Relaxed surfaces of Zr9O2N4 (P-3c1)

Miller indices refer to the conventional cell with roughly a = 5.7 Å, c = 15.7 Å. A slab's termination, or an adsorbate's site, needn't be the most stable one. Unless it was free, the lattice is the bulk crystal's, which may come from another functional.

A (11-20) slab (32 N, 16 O and 72 Zr atoms), relaxed in r2SCAN:
120
Lattice="9.7836 0 0 0 15.6739 0 0 0 25.4591" pbc="T T F"
Zr 4.892 3.918 7.719
Zr 1.607 3.86 7.806
Zr 8.176 3.977 7.806
Zr 4.806 9.111 7.787
Zr 8.146 9.091 7.756
Zr 1.802 9.201 7.797
Zr 7.982 14.309 7.797
Zr 1.637 14.42 7.756
Zr 4.978 14.4 7.787
N 6.494 0.067 8.438
N 3.22 2.727 8.427
N 6.563 5.11 8.427
N 3.29 7.77 8.438
N 6.485 7.968 8.433
O 0.057 10.345 8.416
N 3.269 10.578 8.438
N 6.515 12.933 8.438
O 9.726 13.166 8.416
N 3.299 15.543 8.433
O 9.772 2.57 8.452
O 0.012 5.267 8.452
Zr 4.842 1.346 9.314
Zr 4.942 6.491 9.314
Zr 1.688 1.245 9.357
Zr 8.095 6.592 9.357
Zr 8.17 11.695 9.38
Zr 1.613 11.816 9.38
Zr 8.128 1.29 9.502
Zr 1.656 6.547 9.502
Zr 4.892 11.755 9.474
Zr 0 3.918 10.421
Zr 3.271 3.937 10.391
Zr 6.512 3.9 10.391
Zr 9.742 9.128 10.413
Zr 3.245 9.153 10.43
Zr 6.581 9.152 10.413
Zr 0.041 14.383 10.413
Zr 3.203 14.359 10.413
Zr 6.538 14.358 10.43
N 1.628 0.087 11.318
O 4.89 2.547 11.31
N 8.133 2.686 11.304
N 1.651 5.151 11.304
O 4.894 5.29 11.31
N 8.155 7.75 11.318
N 1.625 7.904 11.307
O 4.915 10.412 11.32
N 8.15 10.551 11.323
N 1.634 12.96 11.323
O 4.869 13.099 11.32
N 8.159 15.607 11.307
Zr 6.551 1.282 12.242
Zr 9.758 1.308 12.207
Zr 0.025 6.529 12.207
Zr 3.232 6.555 12.242
Zr 0 11.755 12.233
Zr 3.244 1.297 12.279
Zr 6.54 6.54 12.279
Zr 3.251 11.741 12.265
Zr 6.533 11.77 12.265
Zr 1.641 3.933 13.194
Zr 4.892 3.918 13.226
Zr 8.143 3.904 13.194
Zr 1.659 9.119 13.217
Zr 8.136 9.134 13.18
Zr 1.648 14.377 13.18
Zr 8.124 14.392 13.217
Zr 4.867 9.144 13.253
Zr 4.917 14.366 13.253
O 0.023 2.575 14.139
N 3.258 2.714 14.137
N 6.526 5.123 14.137
O 9.761 5.262 14.139
N 6.52 7.924 14.141
O 9.782 10.384 14.149
O 0.002 13.127 14.149
N 3.264 15.587 14.141
N 6.516 0.067 14.152
N 3.267 7.77 14.152
N 3.241 10.523 14.155
N 6.543 12.988 14.155
Zr 1.689 1.315 15.046
Zr 4.85 1.291 15.046
Zr 8.137 1.316 15.03
Zr 1.647 6.521 15.03
Zr 4.933 6.546 15.046
Zr 8.094 6.522 15.046
Zr 4.892 11.755 15.038
Zr 1.62 11.737 15.068
Zr 8.163 11.774 15.068
Zr 0 3.918 15.985
Zr 3.236 9.127 15.957
Zr 6.548 14.384 15.957
Zr 3.278 3.858 16.079
Zr 6.505 3.979 16.079
Zr 6.58 9.082 16.102
Zr 9.734 9.182 16.145
Zr 0.05 14.328 16.145
Zr 3.204 14.429 16.102
N 1.593 0.131 17.026
O 4.949 2.508 17.043
N 8.16 2.741 17.021
N 1.623 5.096 17.021
O 4.835 5.329 17.043
N 8.191 7.706 17.026
N 1.602 7.904 17.021
O 4.88 10.407 17.007
N 8.112 10.564 17.032
N 1.672 12.947 17.032
O 4.904 13.104 17.007
N 8.181 15.607 17.021
Zr 3.254 1.254 17.703
Zr 9.698 1.274 17.672
Zr 6.694 1.364 17.662
Zr 3.09 6.473 17.662
Zr 0.086 6.563 17.672
Zr 6.529 6.583 17.703
Zr 6.499 11.697 17.654
Zr 0 11.755 17.741
Zr 3.285 11.814 17.654

A (01-16) slab (40 N, 20 O and 90 Zr atoms), relaxed in r2SCAN with the first 90 atoms held:
150
Lattice="5.6486 0 0 0 33.2739 0 0 0 30.3473" pbc="T T F"
N 2.824 1.405 11.788
N 0 18.042 11.788
Zr 0.903 4.959 12.134
Zr 1.878 10.476 12.109
Zr 0.903 15.993 12.083
Zr 1.922 21.596 12.134
Zr 0.946 27.113 12.109
Zr 1.922 32.63 12.083
N 0 2.911 12.429
N 2.824 19.547 12.429
N 0 13.927 12.57
N 2.824 30.564 12.57
Zr 4.72 0.873 12.893
Zr 3.817 6.378 12.892
Zr 4.71 11.911 12.875
Zr 3.753 17.51 12.893
Zr 4.655 23.015 12.892
Zr 3.763 28.548 12.875
O 2.824 15.431 13.215
O 0 32.068 13.215
O 0 9.836 13.307
O 2.824 26.473 13.307
Zr 1.831 2.252 13.63
Zr 0.929 7.757 13.628
Zr 1.885 13.356 13.647
Zr 0.993 18.889 13.63
Zr 1.896 24.394 13.628
Zr 0.939 29.993 13.647
N 2.824 11.34 13.952
N 0 27.977 13.952
N 0 5.72 14.092
N 2.824 22.357 14.092
Zr 4.746 3.671 14.388
Zr 3.727 9.274 14.438
Zr 4.702 14.791 14.413
Zr 3.727 20.308 14.388
Zr 4.746 25.911 14.438
Zr 3.77 31.428 14.413
N 2.824 7.226 14.734
N 0 23.863 14.734
N 0 1.605 14.874
N 2.824 18.242 14.874
Zr 1.896 5.188 15.198
Zr 0.993 10.693 15.196
Zr 1.885 16.226 15.179
Zr 0.929 21.825 15.198
Zr 1.831 27.33 15.196
Zr 0.939 32.863 15.179
O 2.824 3.109 15.519
O 0 19.746 15.519
O 2.824 14.151 15.611
O 0 30.788 15.611
Zr 4.655 6.568 15.934
Zr 3.753 12.072 15.933
Zr 3.817 23.204 15.934
Zr 4.72 28.709 15.933
Zr 3.763 1.034 15.951
Zr 4.71 17.671 15.951
N 0 15.655 16.256
N 2.824 32.292 16.256
N 2.824 10.035 16.397
N 0 26.672 16.397
Zr 0.946 2.469 16.717
Zr 1.922 7.986 16.692
Zr 0.903 13.589 16.743
Zr 1.878 19.106 16.717
Zr 0.903 24.623 16.692
Zr 1.922 30.226 16.743
N 0 11.541 17.038
N 2.824 28.178 17.038
N 2.824 5.92 17.178
N 0 22.557 17.178
Zr 3.763 3.904 17.484
Zr 4.72 9.504 17.502
Zr 3.817 15.008 17.5
Zr 4.71 20.541 17.484
Zr 3.753 26.14 17.502
Zr 4.655 31.645 17.5
O 0 7.424 17.824
O 2.824 24.061 17.824
O 2.824 1.829 17.915
O 0 18.466 17.915
Zr 1.831 10.883 18.239
Zr 0.929 16.387 18.237
Zr 0.993 27.52 18.239
Zr 1.896 33.024 18.237
Zr 0.939 5.35 18.255
Zr 1.885 21.986 18.255
N 0 3.333 18.561
N 2.824 19.97 18.561
Zr 1.805 1.799 7.752
N 5.619 5.151 8.249
Zr 4.786 3.308 8.291
Zr 3.94 30.922 8.498
O 0.046 1.133 8.727
Zr 1.833 4.688 8.967
Zr 0.889 32.376 9.213
N 2.832 2.648 9.325
N 0.044 30.257 9.443
Zr 3.734 0.595 9.805
Zr 4.719 6.135 9.801
Zr 4.767 28.238 10.013
N 2.84 31.794 10.088
N 5.48 26.125 10.361
Zr 0.989 2.063 10.622
Zr 1.875 7.609 10.573
N 2.756 9.447 10.553
Zr 1.944 29.758 10.597
Zr 0.843 24.22 10.737
Zr 1.791 18.696 10.79
O 2.864 27.709 10.911
O 2.817 5.497 11.026
O 0.097 22.155 11.103
Zr 3.747 3.432 11.282
Zr 4.608 9.041 11.294
Zr 3.69 25.637 11.427
Zr 4.656 31.207 11.393
Zr 4.804 20.175 11.454
N 2.785 23.621 11.568
N 5.641 7.009 11.685
N 5.636 14.391 18.747
N 2.836 30.998 18.684
Zr 3.729 17.935 18.834
Zr 3.776 6.781 19.024
Zr 4.727 12.321 19.047
Zr 3.856 28.972 18.994
Zr 4.762 1.271 19.072
N 2.811 15.927 19.415
N 0.016 32.499 19.365
N 5.598 10.265 19.532
Zr 1.858 2.687 19.74
Zr 1.925 13.805 19.653
Zr 0.923 30.421 19.745
Zr 0.873 8.226 19.807
O 0.063 28.542 19.823
O 2.756 11.758 20.141
O 0.038 6.159 20.242
Zr 4.556 15.247 20.372
Zr 4.776 4.099 20.537
Zr 3.631 9.504 20.54
Zr 3.788 31.908 20.511
N 2.706 7.601 20.787
N 0.032 2.106 21.03
Zr 0.994 11.099 21.098
Zr 1.932 5.608 21.15
Zr 1 0.091 21.301
N 2.89 3.629 21.659
Zr 3.731 1.482 22.018
O 2.863 32.884 22.103
Zr 1.152 2.96 22.624

A (10-15) slab (32 N, 16 O and 72 Zr atoms), relaxed in r2SCAN with the first 45 atoms held:
120
Lattice="5.6486 0 0 2.8243 29.0503 0 0 0 26.4624" pbc="T T F"
Zr 7.544 27.158 11.436
Zr 1.922 7.788 11.459
Zr 4.71 17.439 11.469
O 5.649 19.541 11.735
N 5.649 0.193 11.765
N 2.824 9.868 11.752
Zr 0.946 2.224 11.912
Zr 3.817 11.89 11.912
Zr 6.642 21.608 11.911
N 5.649 4.254 12.058
O 2.824 13.957 12.088
N 5.649 23.63 12.071
Zr 4.72 6.34 12.387
Zr 1.885 16.059 12.354
Zr 4.746 25.71 12.364
Zr 3.763 0.854 12.789
Zr 6.577 10.574 12.756
Zr 3.727 20.254 12.779
O 2.824 2.957 13.055
N 5.649 12.659 13.085
N 2.824 22.334 13.072
Zr 1.831 5.024 13.231
Zr 4.702 14.69 13.231
Zr 7.48 24.356 13.232
N 2.824 7.045 13.391
N 5.649 16.72 13.378
O 2.824 26.423 13.407
Zr 3.727 9.125 13.684
Zr 6.577 18.806 13.707
Zr 3.763 28.525 13.673
Zr 4.746 3.67 14.098
Zr 1.885 13.32 14.109
Zr 4.72 23.039 14.075
N 5.649 5.75 14.391
O 2.824 15.422 14.375
N 5.649 25.125 14.404
Zr 0.993 7.771 14.551
Zr 3.817 17.489 14.55
Zr 6.595 27.155 14.551
N 2.824 0.136 14.697
O 5.649 9.838 14.727
N 2.824 19.511 14.71
Zr 1.896 2.221 15.026
Zr 4.71 11.94 14.993
Zr 7.57 21.591 15.003
Zr 3.72 28.672 7.71
N 0.161 1.619 7.931
Zr 4.778 3.526 8.098
O 5.447 5.687 8.15
Zr 1.018 7.566 8.557
Zr 6.54 27.006 8.551
Zr 1.916 2.284 8.986
N 2.881 4.286 9.046
Zr 4.745 12.155 9.014
Zr 7.596 21.681 9.044
N 5.469 14.111 9.232
O 2.756 23.649 9.203
Zr 3.724 25.642 9.207
Zr 3.705 6.253 9.309
N 2.825 8.36 9.316
Zr 6.518 16.011 9.416
N 2.774 27.792 9.366
O 5.754 18.058 9.499
Zr 4.779 19.923 9.705
Zr 4.697 0.8 9.766
Zr 1.894 10.357 9.803
Zr 0.931 4.941 10.097
Zr 6.634 24.389 10.249
Zr 3.723 14.791 10.295
N 2.778 16.782 10.315
O 5.631 7.07 10.399
N 5.612 26.421 10.385
Zr 4.649 9.13 10.499
Zr 1.931 18.771 10.547
Zr 4.63 28.455 10.579
N 5.694 11.217 10.65
N 2.927 20.875 10.676
O 2.825 1.461 10.812
Zr 3.796 3.571 11.06
Zr 6.593 13.284 11.075
Zr 3.801 22.917 11.087
Zr 3.767 6.495 15.394
Zr 6.593 16.09 15.389
Zr 3.8 25.807 15.403
N 2.909 8.589 15.713
O 2.833 27.909 15.652
N 5.692 18.154 15.814
Zr 4.651 0.905 15.868
Zr 1.866 10.585 15.877
N 5.636 2.928 16.033
Zr 4.645 20.241 15.973
O 5.633 22.308 16.069
N 2.776 12.568 16.155
Zr 3.728 14.57 16.16
Zr 0.919 5.056 16.302
Zr 6.585 24.441 16.367
Zr 1.892 19.02 16.66
Zr 4.709 28.583 16.694
Zr 4.863 9.246 16.948
O 5.747 11.284 16.953
Zr 6.517 13.337 17.042
N 2.741 1.568 17.145
N 2.828 21.022 17.143
Zr 3.756 3.687 17.182
N 5.476 15.257 17.221
Zr 3.711 23.123 17.166
O 2.86 5.722 17.394
Zr 4.739 17.208 17.448
N 2.889 25.09 17.419
Zr 1.934 7.781 17.528
Zr 7.562 27.087 17.469
Zr 6.671 21.816 17.909
Zr 0.821 2.581 18.039
N 5.507 4.429 18.307
O 5.451 23.696 18.319
Zr 4.741 6.393 18.417
N 5.784 8.149 18.441
Zr 4.784 25.854 18.364
N 5.806 27.763 18.532
Zr 3.762 0.684 18.722

A (11-21) slab (32 N, 16 O and 72 Zr atoms), relaxed in r2SCAN with the first 48 atoms held:
120
Lattice="9.7836 0 0 4.8918 15.9263 0 0 0 26.6831" pbc="T T F"
Zr 11.429 13.323 11.209
Zr 4.929 13.307 11.298
Zr 8.101 13.312 11.273
O 9.784 9.231 11.481
N 3.261 9.368 11.506
Zr 4.929 5.274 11.685
Zr 8.101 5.27 11.711
Zr 1.646 5.258 11.774
N 6.522 11.767 11.938
O 9.784 11.904 11.963
Zr 3.265 2.52 12.187
Zr 6.518 2.52 12.187
Zr 9.784 2.522 12.18
N 13.045 14.353 12.404
N 6.522 14.494 12.429
Zr 8.157 10.401 12.646
Zr 11.41 10.401 12.646
Zr 4.892 10.4 12.653
O 4.892 1.017 12.871
N 8.153 1.154 12.895
Zr 9.746 7.647 13.148
Zr 3.246 7.663 13.059
Zr 6.575 7.652 13.123
N 1.631 3.553 13.328
O 4.892 3.691 13.352
Zr 4.855 15.54 13.535
Zr 8.138 15.524 13.624
Zr 11.466 15.536 13.56
N 8.153 6.14 13.794
N 11.414 6.281 13.819
Zr 6.537 12.822 13.989
Zr 9.821 12.806 14.078
Zr 12.993 12.811 14.052
O 4.892 8.73 14.26
N 8.153 8.867 14.285
Zr 3.209 4.769 14.49
Zr 9.821 4.773 14.465
Zr 6.537 4.757 14.554
N 11.414 11.266 14.717
O 4.892 11.403 14.742
Zr 1.627 2.02 14.967
Zr 4.892 2.021 14.96
Zr 8.157 2.02 14.967
N 8.153 13.852 15.183
N 11.414 13.994 15.209
Zr 3.265 9.9 15.425
Zr 6.518 9.9 15.425
Zr 9.784 9.899 15.432
Zr 3.197 8.579 7.742
Zr 9.731 8.546 7.757
Zr 6.707 8.679 7.806
O 4.903 4.721 8.054
N 8.182 7.093 8.128
N 11.369 7.205 8.191
O 4.923 9.677 8.589
N 8.194 9.886 8.663
Zr 12.878 13.706 8.681
Zr 6.522 13.817 8.685
Zr 9.85 13.809 8.679
Zr 3.293 5.829 8.888
Zr 6.551 5.736 8.961
Zr 9.789 5.779 8.951
N 11.404 12.248 9.06
O 4.846 12.464 9.11
Zr 4.858 3.157 9.387
N 8.181 14.825 9.543
N 11.386 15.024 9.544
Zr 1.646 2.972 9.601
Zr 8.131 3.05 9.6
Zr 13.075 10.853 9.819
Zr 6.512 10.961 9.839
Zr 9.789 10.89 9.891
O 9.74 1.557 10.026
N 3.272 1.72 10.046
Zr 4.865 8.122 10.338
Zr 8.145 8.136 10.373
Zr 11.481 8.149 10.362
N 6.511 4.071 10.543
O 9.776 4.199 10.563
Zr 1.691 0.092 10.711
Zr 4.841 0.168 10.685
Zr 8.129 0.11 10.857
N 3.25 6.616 11.008
N 6.512 6.772 11.03
O 9.819 0.557 15.703
N 3.249 0.685 15.709
Zr 8.147 7.136 15.835
Zr 11.485 7.119 15.928
Zr 4.857 7.163 16.032
N 6.521 3.048 16.107
O 9.765 3.185 16.14
Zr 9.747 15.039 16.321
Zr 13.017 15.072 16.322
Zr 6.578 15.048 16.357
N 3.266 5.584 16.666
N 6.512 5.777 16.722
Zr 11.434 12.331 16.745
Zr 4.934 12.241 16.927
Zr 8.088 12.343 16.886
Zr 8.043 4.243 17.126
Zr 4.942 4.315 17.133
O 9.784 8.237 17.108
N 3.232 8.383 17.141
Zr 1.617 4.264 17.228
N 6.562 10.732 17.567
O 9.799 10.883 17.579
Zr 6.536 1.535 17.721
Zr 3.312 1.389 17.809
Zr 9.706 1.518 17.77
Zr 11.407 9.394 17.965
Zr 8.175 9.502 17.985
N 13.055 13.356 18.026
Zr 4.895 9.439 18.054
N 6.491 13.528 18.068
N 1.696 2.54 18.284
O 4.954 0.002 18.57
N 8.134 0.199 18.603
Zr 4.806 14.53 18.911
Zr 11.557 14.633 18.918
Zr 8.167 14.487 18.95

A (10-15) slab (32 N, 16 O and 72 Zr atoms), relaxed in r2SCAN:
120
Lattice="5.6486 0 0 2.8243 29.0503 0 0 0 25.189" pbc="T T F"
Zr 1.859 2.472 7.752
Zr 4.718 12.101 7.777
Zr 7.563 21.702 7.762
N 2.653 4.403 7.923
O 2.613 23.76 7.894
N 5.486 14.066 7.987
Zr 3.7 6.303 8.078
Zr 6.52 15.957 8.131
Zr 3.723 25.681 8.107
N 3.004 27.676 8.127
N 2.965 8.32 8.167
O 5.755 18.028 8.194
Zr 4.863 0.476 8.373
Zr 2.006 10.189 8.423
Zr 4.787 19.915 8.404
Zr 0.929 5.069 9.03
Zr 3.725 14.743 9.049
N 2.767 16.741 9.026
Zr 6.551 24.405 9.009
N 5.572 26.393 9.048
O 5.577 7.073 9.062
Zr 1.924 18.732 9.232
Zr 4.731 28.399 9.227
O 2.926 1.55 9.335
Zr 4.706 9.094 9.27
N 2.912 20.863 9.338
N 5.726 11.222 9.358
Zr 3.827 3.602 9.749
Zr 6.583 13.259 9.833
Zr 3.8 22.911 9.794
Zr 4.7 17.375 10.14
Zr 7.522 27.079 10.084
Zr 1.904 7.737 10.155
N 5.659 0.181 10.389
N 2.835 9.868 10.429
O 5.658 19.524 10.402
Zr 0.957 2.23 10.591
Zr 3.813 11.888 10.644
Zr 6.642 21.588 10.607
N 5.648 4.232 10.812
N 5.642 23.593 10.812
O 2.81 13.926 10.883
Zr 4.692 6.335 11.1
Zr 1.844 16.042 11.082
Zr 4.708 25.688 11.089
Zr 3.757 0.851 11.41
Zr 6.57 10.563 11.417
Zr 3.711 20.237 11.438
O 2.819 2.934 11.763
N 5.635 12.621 11.848
N 2.819 22.31 11.786
Zr 1.831 5.027 11.94
Zr 7.475 24.353 11.937
Zr 4.701 14.689 11.966
N 2.814 7.047 12.088
N 5.627 16.729 12.077
O 2.803 26.425 12.079
Zr 3.767 28.539 12.312
Zr 3.726 9.136 12.362
Zr 6.584 18.823 12.387
Zr 4.747 3.659 12.827
Zr 4.713 23.022 12.802
Zr 1.881 13.307 12.877
N 5.659 5.748 13.101
O 2.846 15.42 13.11
N 5.671 25.117 13.112
Zr 0.994 7.768 13.249
Zr 6.596 27.156 13.223
N 2.838 0.174 13.341
Zr 3.822 17.493 13.252
O 5.654 9.861 13.426
N 2.83 19.535 13.403
Zr 1.903 2.231 13.772
Zr 4.716 11.943 13.779
Zr 7.586 21.608 13.751
Zr 3.781 6.46 14.089
Zr 6.589 16.157 14.1
Zr 3.804 25.803 14.107
O 2.839 27.919 14.306
N 2.825 8.563 14.377
N 5.655 18.252 14.377
Zr 4.66 0.907 14.545
Zr 1.868 10.565 14.598
Zr 4.655 20.257 14.582
N 5.638 2.927 14.76
N 2.814 12.614 14.8
O 5.639 22.321 14.787
Zr 0.921 5.058 15.034
Zr 6.597 24.47 15.049
Zr 3.775 14.766 15.105
Zr 4.646 9.193 15.44
Zr 1.849 18.934 15.395
Zr 4.715 28.586 15.356
N 2.747 1.573 15.831
Zr 3.767 3.701 15.919
O 5.547 11.244 15.854
N 2.736 20.982 15.851
Zr 6.566 13.446 15.962
Zr 3.724 23.113 15.957
O 2.896 5.722 16.127
N 5.726 15.452 16.141
Zr 7.572 27.102 16.14
Zr 1.896 7.726 16.159
Zr 4.746 17.44 16.18
N 2.881 25.104 16.163
Zr 0.818 2.606 16.766
Zr 3.61 12.319 16.816
Zr 6.51 21.93 16.785
N 5.508 4.475 17.022
O 5.542 23.817 16.995
Zr 4.773 6.492 17.111
N 2.645 14.169 17.062
Zr 1.926 16.164 17.082
Zr 4.777 25.888 17.058
N 5.811 27.779 17.201
N 5.82 8.392 17.266
O 3.036 18.085 17.295
Zr 3.755 0.694 17.412
Zr 6.614 10.323 17.437
Zr 3.734 20.143 17.427

A (01-13) slab (24 N, 12 O and 54 Zr atoms), relaxed in r2SCAN with the first 35 atoms held:
90
Lattice="5.6486 0 0 -2.8243 21.4719 0 0 0 25.4537" pbc="T T F"
Zr 1.885 5.092 10.812
Zr -0.929 12.204 10.777
Zr 1.831 19.4 10.792
O 2.824 7.195 11.071
O 0 14.277 11.142
Zr 0.993 2.072 11.421
Zr 3.753 9.267 11.436
Zr 0.939 16.38 11.401
N 2.824 11.346 11.653
N 0 18.387 11.761
Zr 4.702 6.204 11.999
Zr 1.922 13.38 12.033
Zr -0.903 20.499 11.966
N 2.824 15.493 12.237
N 2.824 1.062 12.346
Zr 3.753 3.14 12.562
Zr 0.993 10.336 12.577
Zr -1.885 17.5 12.597
O 2.824 5.212 12.928
O 2.824 19.603 12.856
Zr 4.72 0.203 13.222
Zr 1.885 7.316 13.187
Zr -0.993 14.479 13.207
N 0 2.281 13.438
N 2.824 9.323 13.547
Zr 0.903 4.316 13.818
Zr 3.727 11.435 13.751
Zr 0.946 18.611 13.785
N 0 6.429 14.023
N 2.824 13.47 14.131
Zr 1.896 15.548 14.348
Zr 1.831 1.272 14.363
Zr -0.939 8.436 14.383
O 0 10.539 14.642
O 2.824 17.62 14.713
O 0.341 4.163 7.678
O 3.067 11.133 7.715
Zr 0.727 6.22 7.926
Zr 3.768 13.059 7.948
Zr 1.121 20.085 8.001
N -0.313 8.057 8.093
N 2.65 14.939 8.226
Zr -0.947 10.104 8.473
Zr 1.738 2.965 8.566
N 0.019 12.136 8.568
Zr 1.928 17.043 8.581
N 2.86 19.142 8.68
Zr 3.751 7.06 9.12
Zr 0.892 14.131 9.11
Zr -1.915 21.251 9.148
O 0.035 16.235 9.269
O 0.057 1.835 9.356
Zr 4.738 3.999 9.537
Zr 1.882 11.153 9.602
Zr -0.881 18.293 9.622
N 0.018 20.377 9.798
N -0.01 5.984 9.943
Zr 3.745 0.958 10.213
Zr -1.895 15.254 10.183
Zr 0.885 8.118 10.251
N 2.856 3.066 10.399
N 0.034 10.14 10.505
Zr 3.818 5.424 14.937
Zr 0.951 12.59 14.998
Zr -1.874 19.742 14.994
N -0.001 14.676 15.257
N -0.004 0.268 15.38
Zr 4.748 2.381 15.591
Zr 1.879 9.553 15.606
Zr -0.909 16.697 15.56
N 0.011 18.834 15.837
N -0.015 4.439 15.961
Zr 3.79 13.618 16.139
Zr 0.903 20.84 16.144
Zr 0.885 6.52 16.154
O 2.77 1.475 16.459
O -0.033 8.567 16.501
Zr 1.936 3.589 16.624
Zr -0.865 10.694 16.71
Zr 1.867 17.775 16.65
N 2.793 5.673 17.079
Zr 1.034 0.5 17.201
Zr 3.728 7.758 17.193
N -0.013 12.676 17.206
Zr 0.808 14.756 17.266
N 3.006 9.844 17.558
N 0.264 16.823 17.694
Zr 4.551 4.731 17.758
Zr 1.845 11.648 17.815
Zr -0.818 18.602 17.824

A (01-15) slab (32 N, 16 O and 72 Zr atoms), relaxed in r2SCAN:
120
Lattice="5.6486 0 0 -2.8243 29.0503 0 0 0 25.4104" pbc="T T F"
N 0.071 5.102 7.699
Zr 4.712 3.332 7.759
Zr 1.933 13.021 7.824
O 5.423 1.257 7.924
N 2.618 11.054 7.856
Zr -1.137 22.812 7.86
Zr 3.531 9.185 8.163
Zr -2.003 28.379 8.243
Zr 0.942 18.713 8.302
O 3.041 7.005 8.402
N 2.947 26.371 8.411
Zr 1.951 4.97 8.491
Zr 2.059 24.464 8.519
N 2.772 2.844 8.588
Zr -0.91 14.67 8.631
N 2.816 22.179 8.744
N -0.085 27.783 9.035
Zr 3.624 0.773 9.053
Zr 0.955 10.384 9.121
Zr 3.689 20.094 9.093
O 2.746 17.995 9.182
Zr 4.815 6.155 9.322
Zr -0.87 25.725 9.357
Zr 1.932 15.893 9.474
O 0.018 23.584 9.504
N 2.865 13.776 9.574
Zr 0.976 2.125 9.821
Zr 3.757 11.719 9.847
Zr 0.954 21.502 9.759
N -0.008 19.437 9.981
N 2.871 9.57 10.142
Zr 1.772 27.051 10.214
Zr 1.905 7.549 10.29
Zr -0.92 17.316 10.281
N 0.011 15.246 10.454
O 2.881 5.5 10.567
Zr 3.782 3.44 10.703
Zr 0.939 13.145 10.757
Zr -1.861 22.899 10.758
N 2.786 1.381 11.003
O 0.009 11.069 10.967
Zr -0.981 28.365 11.136
Zr 4.757 8.938 11.212
Zr 1.819 18.689 11.209
N 0.017 6.928 11.315
N -0.029 26.275 11.432
Zr 0.936 24.215 11.531
Zr 0.93 4.858 11.609
Zr 3.816 14.454 11.557
N -0.005 2.798 11.758
O 0.028 22.123 11.841
Zr -0.931 20.009 11.994
Zr 4.69 0.749 12.057
Zr 1.927 10.328 12.06
O 2.776 27.686 12.191
N -0.032 17.916 12.319
Zr 0.902 15.828 12.446
Zr 3.84 6.198 12.505
Zr -1.889 25.594 12.467
N 2.803 23.565 12.622
N 0.021 13.722 12.789
Zr 1.809 2.039 12.905
Zr -0.935 11.694 12.943
Zr 1.922 21.46 12.965
N 2.856 19.372 13.092
O 0.049 9.602 13.219
Zr 0.898 26.96 13.35
Zr 0.959 7.488 13.353
Zr 3.756 17.279 13.417
O 2.796 15.165 13.57
N 0.005 5.439 13.652
Zr 4.719 3.38 13.801
Zr 1.889 13.073 13.879
Zr -0.992 22.833 13.854
N 2.853 11.013 13.978
N -0.017 1.309 14.096
Zr 1.005 18.598 14.201
Zr -1.933 28.35 14.198
Zr 3.806 8.922 14.274
N 2.862 6.856 14.408
O 2.815 26.218 14.444
Zr 1.866 4.797 14.707
Zr -0.963 14.389 14.653
Zr 1.885 24.142 14.654
O 2.768 2.737 14.844
N 2.813 22.041 14.957
Zr 3.744 0.689 15.121
Zr -1.905 19.972 15.13
Zr 1.053 10.236 15.196
N -0.047 27.717 15.268
N 2.832 17.85 15.429
Zr 4.673 6.113 15.589
Zr -0.932 25.568 15.563
Zr 1.87 15.786 15.651
N -0.041 23.512 15.837
O 2.806 13.703 15.906
Zr 0.893 21.394 15.937
Zr 0.834 2.083 16.088
Zr 3.694 11.563 16.053
O 0.078 19.292 16.229
Zr -0.864 17.193 16.318
Zr 1.87 26.904 16.29
Zr 2.025 7.465 16.358
N 2.909 9.505 16.375
N 0.008 15.109 16.666
N 2.877 5.394 16.822
Zr -1.914 22.617 16.779
Zr 3.698 3.268 16.919
Zr 0.766 12.823 16.891
O 2.608 1.232 17.008
N -0.122 10.917 16.999
Zr 1.882 18.575 17.108
Zr -0.821 8.909 17.167
Zr -0.707 28.102 17.247
O 0.225 6.981 17.487
Zr 3.961 14.476 17.551
Zr 0.891 24.266 17.586
N 0.206 26.234 17.554
N -0.071 3.136 17.712
Zr 0.937 4.905 17.651
